Relaxed surfaces of SrTh3CN3 (R3m)

Miller indices refer to the conventional cell with roughly a = 3.7 Å, c = 36.0 Å. A slab's termination, or an adsorbate's site, needn't be the most stable one. Unless it was free, the lattice is the bulk crystal's, which may come from another functional.

A (01-18) slab (3 C, 9 N, 3 Sr and 9 Th atoms), relaxed in RPBE with the first 8 atoms held:
24
Lattice="3.7561 0 0 0 15.0294 0 0 0 21.2416" pbc="T T F"
N 1.878 1.631 10.466
Th 0 0.008 10.647
Th 0 7.505 10.635
Th 0 11.28 10.647
Sr 0 3.773 10.653
C 1.878 9.45 10.682
N 1.878 13.228 10.696
N 1.878 5.825 10.775
Sr 1.878 5.64 7.964
Th 1.878 1.886 8.083
N 0 3.391 8.063
Th 1.878 9.442 8.065
C 0 11.402 8.114
Th 1.878 13.138 8.105
N 0 0.032 8.218
N 0 7.834 8.166
C 0 7.639 13.113
N 0 14.726 13.091
N 0 4.085 13.218
Th 1.878 5.636 13.213
Th 1.878 9.415 13.207
N 0 11.403 13.164
Th 1.878 13.128 13.191
Sr 1.878 1.913 13.367

A (01-18) slab (3 C, 9 N, 3 Sr and 9 Th atoms), relaxed in RPBE with the first 9 atoms held:
24
Lattice="3.7561 0 0 0 15.0294 0 0 0 21.2416" pbc="T T F"
Sr 1.878 5.64 6.714
Th 1.878 1.886 6.833
N 0 3.391 6.813
Th 1.878 9.442 6.815
N 0 7.834 6.916
C 0 11.402 6.864
Th 1.878 13.138 6.855
N 0 0.032 6.968
N 1.878 1.631 9.216
Th 0 0.024 9.421
Sr 0 3.758 9.432
Th 0 7.48 9.378
C 1.878 9.379 9.396
Th 0 11.268 9.394
N 1.878 13.219 9.388
N 1.878 5.764 9.64
N 0 14.707 11.84
C 0 7.646 11.861
Th 1.878 9.396 11.941
N 0 11.403 11.916
Th 1.878 13.104 11.929
N 0 4.045 12.013
Th 1.878 5.616 11.997
Sr 1.878 1.915 12.176

A (01-18) slab (3 C, 9 N, 3 Sr and 9 Th atoms), relaxed in RPBE with the first 15 atoms held:
24
Lattice="3.7561 0 0 0 15.0294 0 0 0 21.2416" pbc="T T F"
Sr 1.878 1.913 6.624
N 0 4.085 6.773
Th 1.878 5.636 6.778
Th 1.878 9.415 6.785
N 0 11.403 6.827
Th 1.878 13.128 6.8
C 0 7.639 6.878
N 0 14.726 6.901
N 1.878 5.825 9.216
Th 0 0.008 9.344
Sr 0 3.773 9.339
C 1.878 9.45 9.31
Th 0 11.28 9.344
N 1.878 13.228 9.295
Th 0 7.505 9.357
N 1.878 1.665 9.584
N 0 0.01 11.765
N 0 7.843 11.827
Th 1.878 1.895 11.924
N 0 3.402 11.948
Th 1.878 9.441 11.927
C 0 11.407 11.873
Th 1.878 13.142 11.89
Sr 1.878 5.636 12.032

A (01-18) slab with H added as an adsorbate (6 C, 1 H, 18 N, 6 Sr and 18 Th atoms), relaxed in RPBE with the first 30 atoms held:
49
Lattice="7.5122 0 0 0 15.0294 0 0 0 21.2416" pbc="T T F"
Sr 1.878 1.913 6.624
Sr 5.634 1.913 6.624
N 0 4.085 6.773
N 3.756 4.085 6.773
Th 1.878 5.636 6.778
Th 5.634 5.636 6.778
Th 1.878 9.415 6.785
Th 5.634 9.415 6.785
N 0 11.403 6.827
N 3.756 11.403 6.827
Th 1.878 13.128 6.8
Th 5.634 13.128 6.8
C 0 7.639 6.878
C 3.756 7.639 6.878
N 0 14.726 6.901
N 3.756 14.726 6.901
N 1.878 5.825 9.216
N 5.634 5.825 9.216
Th 0 0.008 9.344
Th 3.756 0.008 9.344
Sr 0 3.773 9.339
Sr 3.756 3.773 9.339
C 1.878 9.45 9.31
C 5.634 9.45 9.31
Th 0 11.28 9.344
Th 3.756 11.28 9.344
N 1.878 13.228 9.295
N 5.634 13.228 9.295
Th 0 7.505 9.357
Th 3.756 7.505 9.357
N 5.634 1.681 9.549
N 1.878 1.643 9.581
N 4.014 14.964 11.69
N 7.256 14.965 11.691
N 3.784 7.868 11.827
N 7.484 7.868 11.827
C 0.085 11.423 11.846
C 3.672 11.423 11.845
Th 5.634 1.859 11.902
Th 5.634 9.412 11.918
Th 1.878 9.469 11.947
Th 5.635 13.177 11.932
Th 1.878 1.877 11.981
N 0.04 3.386 11.962
N 3.716 3.386 11.961
Sr 1.878 5.598 12.03
Sr 5.634 5.623 12.027
Th 1.878 13.199 12.006
H 1.879 0.024 13.563

A (01-18) slab with H added as an adsorbate (6 C, 1 H, 18 N, 6 Sr and 18 Th atoms), relaxed in RPBE with the first 18 atoms held:
49
Lattice="7.5122 0 0 0 15.0294 0 0 0 21.2416" pbc="T T F"
Sr 1.878 5.64 6.714
Sr 5.634 5.64 6.714
Th 1.878 1.886 6.833
Th 5.634 1.886 6.833
N 0 3.391 6.813
N 3.756 3.391 6.813
Th 1.878 9.442 6.815
Th 5.634 9.442 6.815
N 0 7.834 6.916
N 3.756 7.834 6.916
C 0 11.402 6.864
C 3.756 11.402 6.864
Th 1.878 13.138 6.855
Th 5.634 13.138 6.855
N 0 0.032 6.968
N 3.756 0.032 6.968
N 1.878 1.631 9.216
N 5.634 1.631 9.216
Th -0.001 0.016 9.415
Th 3.754 0.011 9.421
Sr 3.756 3.741 9.415
Sr 0.001 3.757 9.429
Th 0.001 7.53 9.407
Th 3.757 7.507 9.379
C 1.876 9.387 9.393
C 5.64 9.392 9.398
Th 0.008 11.281 9.407
Th 3.749 11.303 9.393
N 1.875 13.24 9.35
N 5.638 13.241 9.353
N 1.871 5.773 9.645
N 5.643 5.775 9.641
C 0.003 7.531 11.932
C 3.752 7.651 11.875
Th 1.957 9.482 11.92
Th 5.569 9.488 11.93
Th 1.86 13.103 11.902
Th 5.64 13.105 11.916
N 0.003 14.738 11.863
N 3.739 14.746 11.86
N 3.76 4.012 11.987
N 7.511 4.04 12.015
Th 1.901 5.569 11.978
Th 5.613 5.571 11.977
N 3.781 11.263 12.026
N 7.467 11.443 11.976
Sr 1.876 1.855 12.161
Sr 5.637 1.867 12.156
H 0.002 7.451 13.072

A (01-18) slab with H added as an adsorbate (6 C, 1 H, 18 N, 6 Sr and 18 Th atoms), relaxed in RPBE with the first 18 atoms held:
49
Lattice="7.5122 0 0 0 15.0294 0 0 0 21.2416" pbc="T T F"
Sr 1.878 5.64 6.714
Sr 5.634 5.64 6.714
Th 1.878 1.886 6.833
Th 5.634 1.886 6.833
N 0 3.391 6.813
N 3.756 3.391 6.813
Th 1.878 9.442 6.815
Th 5.634 9.442 6.815
N 0 7.834 6.916
N 3.756 7.834 6.916
C 0 11.402 6.864
C 3.756 11.402 6.864
Th 1.878 13.138 6.855
Th 5.634 13.138 6.855
N 0 0.032 6.968
N 3.756 0.032 6.968
N 1.878 1.631 9.216
N 5.634 1.631 9.216
C 1.878 9.372 9.344
N 1.878 13.242 9.304
Th 0.008 0.03 9.427
Th 3.748 0.03 9.427
Sr 0.004 3.764 9.431
Sr 3.752 3.764 9.431
Th 0.002 7.483 9.372
Th 3.754 7.483 9.372
C 5.634 9.401 9.38
Th 0.044 11.255 9.387
Th 3.713 11.255 9.387
N 5.634 13.233 9.37
N 5.634 5.773 9.636
N 1.878 5.761 9.654
N 4.059 11.37 11.776
N 7.209 11.37 11.776
N 0.09 14.649 11.824
N 3.666 14.649 11.824
C 0.044 7.657 11.857
C 3.712 7.657 11.857
N 3.788 4.05 12.012
N 7.48 4.05 12.012
Th 1.878 5.623 12.001
Th 5.634 5.634 11.992
Th 1.878 9.396 12.009
Th 5.634 9.437 11.97
Th 1.878 13.025 12.009
Th 5.634 13.118 11.967
Sr 1.878 1.851 12.199
Sr 5.634 2.019 12.192
H 1.878 11.259 13.597
